Relaxed crystal structures

Tm(HCO2)3 (R3m), relaxed in r2SCAN+rVV10:
{"group": "R3m", "cell": {"a": 10.204, "c": 3.893}, "sites": [["Tm", "3a", 0, 0, 0], ["H", "9b", 0.161, 0.839, 0.483], ["C", "9b", 0.1792, 0.8208, 0.2141], ["O", "9b", 0.1301, 0.8699, 0.982], ["O", "9b", 0.2498, 0.7502, 0.1598]]}

Tm2O2S (P-3m1), relaxed in r2SCAN+rVV10:
{"group": "P-3m1", "cell": {"a": 3.706, "c": 6.479}, "sites": [["Tm", "2d", "1/3", "2/3", 0.2838], ["O", "2d", "1/3", "2/3", 0.6291], ["S", "1a", 0, 0, 0]]}

La2O2(CN2) (P-3m1), relaxed in r2SCAN+rVV10:
{"group": "P-3m1", "cell": {"a": 3.983, "c": 8.381}, "sites": [["La", "2d", "1/3", "2/3", 0.1829], ["O", "2d", "1/3", "2/3", 0.8965], ["C", "1b", 0, 0, 0.5], ["N", "2c", 0, 0, 0.3534]]}

Al4CO4 (Cmc21), relaxed in r2SCAN+rVV10:
{"group": "Cmc2_1", "cell": {"a": 5.876, "b": 8.506, "c": 8.878}, "sites": [["Al", "8b", 0.2797, 0.1164, 0], ["Al", "4a", 0, 0.3225, 0.1864], ["Al", "4a", 0, 0.9099, 0.1951], ["C", "4a", 0, 0.1144, 0.1055], ["O", "4a", 0, 0.7612, 0.0487], ["O", "4a", 0, 0.4684, 0.0379], ["O", "8b", 0.2558, 0.1303, 0.7996]]}

Na3(CO3)F (R-3c), relaxed in r2SCAN+rVV10:
{"group": "R-3c", "cell": {"a": 6.587, "c": 13.868}, "sites": [["Na", "18e", 0.5708, 0, 0.25], ["F", "6b", 0, 0, 0], ["C", "6a", 0, 0, 0.25], ["O", "18e", 0.1961, 0, 0.25]]}

LaYO2(CN2) (P21/m), relaxed in r2SCAN+rVV10:
{"group": "P2_1/m", "cell": {"a": 6.652, "b": 3.839, "c": 8.261, "beta": 90.02}, "sites": [["La", "2e", 0.0866, 0.75, 0.1878], ["Y", "2e", 0.5817, 0.25, 0.1735], ["O", "2e", 0.9074, 0.25, 0.1058], ["O", "2e", 0.426, 0.75, 0.1012], ["C", "2e", 0.7251, 0.75, 0.4971], ["N", "2e", 0.7302, 0.75, 0.3489], ["N", "2e", 0.7225, 0.75, 0.646]]}

Sr2CO4 (Pnma), relaxed in r2SCAN+rVV10:
{"group": "Pnma", "cell": {"a": 6.882, "b": 5.266, "c": 9.165}, "sites": [["Sr", "4c", 0.6554, 0.25, 0.4056], ["Sr", "4c", 0.9894, 0.25, 0.687], ["C", "4c", 0.2357, 0.25, 0.4188], ["O", "4c", 0.0335, 0.25, 0.4101], ["O", "4c", 0.3052, 0.25, 0.5648], ["O", "8d", 0.3093, 0.0315, 0.3506]]}

NaLaCO4 (Pnma), relaxed in r2SCAN+rVV10:
{"group": "Pnma", "cell": {"a": 7.1, "b": 4.966, "c": 9.029}, "sites": [["Na", "4c", 0.6209, 0.25, 0.4302], ["La", "4c", 0.984, 0.25, 0.685], ["C", "4c", 0.2452, 0.25, 0.4204], ["O", "4c", 0.0446, 0.25, 0.4089], ["O", "4c", 0.2973, 0.25, 0.5719], ["O", "8d", 0.314, 0.0198, 0.3547]]}

LaYO2(CN2) (Pbam), relaxed in r2SCAN+rVV10:
{"group": "Pbam", "cell": {"a": 5.576, "b": 5.722, "c": 11.914}, "sites": [["La", "4e", 0, 0, 0.1552], ["Y", "4f", 0, 0.5, 0.3511], ["O", "8i", 0.2493, 0.2582, 0.2609], ["C", "2c", 0, 0.5, 0], ["C", "2b", 0, 0, 0.5], ["N", "4g", 0.1561, 0.6513, 0], ["N", "4h", 0.1897, 0.1092, 0.5]]}

LaYO2(CN2) (P21/c), relaxed in r2SCAN+rVV10:
{"group": "P2_1/c", "cell": {"a": 11.953, "b": 5.566, "c": 5.764, "beta": 94.18}, "sites": [["La", "4e", 0.1553, 0.0049, 0.0218], ["Y", "4e", 0.3504, -0.0085, 0.5533], ["O", "4e", 0.2652, 0.2489, 0.2949], ["O", "4e", 0.256, 0.7501, 0.7809], ["C", "2c", 0, 0, 0.5], ["C", "2b", 0.5, 0, 0], ["N", "4e", 0.0021, 0.1568, 0.65], ["N", "4e", 0.5078, 0.1965, 0.0971]]}

LaYO2(CN2) (P2/m), relaxed in r2SCAN+rVV10:
{"group": "P2/m", "cell": {"a": 6.665, "b": 3.838, "c": 8.224, "beta": 90.06}, "sites": [["La", "2m", 0.3336, 0, 0.1881], ["Y", "2n", 0.8343, 0.5, 0.1745], ["O", "2m", 0.6761, 0, 0.1011], ["O", "2n", 0.1575, 0.5, 0.1062], ["C", "1c", 0, 0, 0.5], ["C", "1h", 0.5, 0.5, 0.5], ["N", "2m", 0.9806, 0, 0.3514], ["N", "2n", 0.5287, 0.5, 0.3528]]}
